Relaxed structures: Sb3Ba on amorphous SiO2

The learned potential PET-MAD made the oxide and the electrode by melting and quenching. DFT then relaxed the atoms toward forces of 0.1 eV/Å.

A periodic stack of oxide and electrode (Ba8O68Sb24Si34), relaxed in r2SCAN:
134
Lattice="10.5 0 0 0 10.5 0 0 0 27.3851" pbc="T T T"
O 5.042 1.445 0.033
O 8.103 8.448 0.412
Si 9.531 7.686 0.66
Si 6.68 8.906 1.023
O 2.971 0.28 1.063
O 10.372 8.822 1.405
Si 5.649 1.333 1.525
O 9.781 6.35 1.606
O 6.494 10.45 1.622
O 6.263 2.773 2.081
O 6.543 7.783 2.156
O 0.846 0.451 2.298
O 1.871 6.109 2.347
O 4.011 4.408 2.417
Si 2.454 0.745 2.56
O 4.348 1.615 2.61
Si 0.306 5.738 2.735
Si 10.364 9.776 2.68
O 0.246 4.114 2.87
Si 4.904 3.173 2.971
Si 3.271 5.724 3.084
O 2.058 2.22 3.23
O 4.36 6.916 3.172
O 8.92 10.376 3.199
Si 5.87 7.387 3.532
O 2.989 10.12 3.638
Si 0.698 2.891 3.854
O 0.44 8.959 3.954
O 9.835 2.074 4.229
O 10.398 6.279 4.215
O 6.716 6.251 4.346
O 6.008 8.719 4.449
O 5.127 3.453 4.533
Si 8.865 0.802 4.556
O 2.873 5.431 4.614
O 7.322 1.175 4.994
Si 3.299 10.069 5.234
O 1.292 3.389 5.292
O 4.448 0.746 5.369
Si 0.381 9.371 5.511
O 9.636 10.43 5.74
Si 2.172 4.629 5.812
Si 10.269 6.441 5.827
Si 7.072 6.134 5.944
O 1.797 10.083 5.922
Si 5.968 0.994 5.963
Si 5.662 8.741 6.042
O 4.026 8.78 5.965
Si 5.109 3.729 6.142
O 8.692 6.051 6.19
O 0.014 7.992 6.289
O 6.19 4.885 6.496
O 1.024 5.587 6.508
O 3.542 4.095 6.643
O 6.392 7.443 6.698
O 6.279 10.082 6.732
O 5.727 2.37 6.799
Ba 9.764 10.355 9.257
Sb 3.246 0.061 9.421
Ba 2.522 3.522 9.559
Sb 9.456 3.302 9.761
Sb 1.787 8.118 10.062
Ba 5.315 7.943 10.463
Sb 7.261 0.175 11.703
Sb 0.506 5.844 11.912
Sb 4.24 0.483 12.148
Sb 0.525 2.731 12.136
Sb 7.612 3.124 12.067
Sb 4.654 3.455 12.213
Sb 8.08 6.526 12.294
Sb 0.656 9.975 12.297
Sb 4.646 6.777 13.507
Sb 8.608 9.079 13.607
Sb 1.89 6.356 14.321
Ba 9.396 4.444 14.902
Sb 2.769 3.633 15.097
Ba 2.58 9.683 15.241
Sb 5.205 7.331 16.287
Sb 6.471 3.289 16.376
Sb 5.403 0.582 16.75
Sb 0.97 2.091 16.77
Sb 8.306 6.92 17.153
Sb 4.329 4.808 17.291
Sb 0.716 7.78 17.726
Ba 8.696 10.431 17.676
Sb 3.099 0.882 18.334
Sb 8.169 4.388 18.557
Ba 1.197 4.591 19.084
Ba 5.946 2.089 19.896
Si 0.299 8.808 20.008
O 7.589 0.052 20.118
O 0.509 10.481 20.281
O 6.748 8.027 20.564
O 9.318 8.58 20.707
Si 7.838 9.221 20.95
O 1.375 8.203 21.106
O 5.327 5.704 21.2
O 2.737 5.992 21.274
O 4.189 8.107 21.295
Si 5.628 7.319 21.446
O 1.323 2.195 21.527
Si 0.764 0.657 21.706
Si 2.695 7.591 21.704
O 3.557 3.6 21.791
Si 3.987 5.172 21.94
Si 2.178 3.111 22.558
O 7.625 9.427 22.591
O 9.989 0.562 22.774
O 1.724 10.341 22.803
O 1.297 4.414 23.002
O 6.102 7.368 23.008
O 2.602 7.62 23.335
O 4.117 5.507 23.528
Si 7.036 8.466 23.742
O 2.537 2.33 23.917
Si 0.463 10.295 23.883
O 10.244 6.044 24.379
Si 3.308 6.628 24.402
O 0.054 8.826 24.408
Si 0.944 4.957 24.517
O 8.208 7.717 24.588
O 6.069 9.262 24.791
Si 9.764 7.504 24.959
O 0.705 0.825 25.127
O 2.183 5.766 25.194
Si 1.604 2.178 25.251
O 0.731 3.566 25.374
O 4.175 7.496 25.443
Si 4.891 8.897 25.84
O 3.801 10.108 25.971
O 2.616 1.971 26.483
O 10.035 7.371 26.553
Si 3.576 0.803 27.051
O 5.529 8.716 27.311
